Relaxed crystal structures

CaMoO3 (Pnma), relaxed in PBE:
{"group": "Pnma", "cell": {"a": 5.658, "b": 7.774, "c": 5.464}, "sites": [["Ca", "4c", 0.052, 0.25, 0.4854], ["Mo", "4a", 0, 0, 0], ["O", "4c", 0.4785, 0.25, 0.5835], ["O", "8d", 0.2082, 0.5437, 0.7045]]}

ScCrO3 (Pnma), relaxed in PBE:
{"group": "Pnma", "cell": {"a": 5.384, "b": 7.443, "c": 5.042}, "sites": [["Sc", "4c", 0.0728, 0.25, 0.4739], ["Cr", "4a", 0, 0, 0], ["O", "4c", 0.4398, 0.25, 0.6392], ["O", "8d", 0.192, 0.5698, 0.6852]]}

CrAsO3 (Pnma), relaxed in PBE:
{"group": "Pnma", "cell": {"a": 5.753, "b": 7.47, "c": 4.977}, "sites": [["As", "4c", 0.0051, 0.25, 0.4785], ["Cr", "4a", 0, 0, 0], ["O", "4c", 0.454, 0.25, 0.6517], ["O", "8d", 0.1856, 0.5637, 0.654]]}

CaMnO3 (Pnma), relaxed in PBE:
{"group": "Pnma", "cell": {"a": 5.322, "b": 7.476, "c": 5.277}, "sites": [["Ca", "4c", 0.0403, 0.25, 0.4923], ["Mn", "4a", 0, 0, 0], ["O", "4c", 0.4877, 0.25, 0.5708], ["O", "8d", 0.2115, 0.5367, 0.7104]]}

MgMnO3 (Pnma), relaxed in PBE:
{"group": "Pnma", "cell": {"a": 5.17, "b": 7.252, "c": 4.96}, "sites": [["Mg", "4c", 0.0647, 0.25, 0.4828], ["Mn", "4a", 0, 0, 0], ["O", "4c", 0.4485, 0.25, 0.6242], ["O", "8d", 0.1941, 0.564, 0.6883]]}

LuMnO3 (Pnma), relaxed in PBE:
{"group": "Pnma", "cell": {"a": 5.854, "b": 7.306, "c": 5.222}, "sites": [["Lu", "4c", 0.0883, 0.25, 0.4806], ["Mn", "4a", 0, 0, 0], ["O", "4c", 0.4566, 0.25, 0.6229], ["O", "8d", 0.1677, 0.5574, 0.6975]]}

CrBO3 (Pnma), relaxed in PBE:
{"group": "Pnma", "cell": {"a": 5.629, "b": 7.382, "c": 4.389}, "sites": [["B", "4c", 0.8685, 0.25, 0.5052], ["Cr", "4a", 0, 0, 0], ["O", "4c", 0.4609, 0.25, 0.704], ["O", "8d", 0.1858, 0.5895, 0.6448]]}

MnBO3 (Pnma), relaxed in PBE:
{"group": "Pnma", "cell": {"a": 5.656, "b": 7.588, "c": 4.407}, "sites": [["B", "4c", 0.8622, 0.25, 0.5066], ["Mn", "4a", 0, 0, 0], ["O", "4c", 0.4612, 0.25, 0.7096], ["O", "8d", 0.1934, 0.5929, 0.6434]]}

VBO3 (Pnma), relaxed in PBE:
{"group": "Pnma", "cell": {"a": 5.705, "b": 7.496, "c": 4.395}, "sites": [["B", "4c", 0.8687, 0.25, 0.5014], ["V", "4a", 0, 0, 0], ["O", "4c", 0.4609, 0.25, 0.7106], ["O", "8d", 0.1852, 0.5924, 0.6518]]}
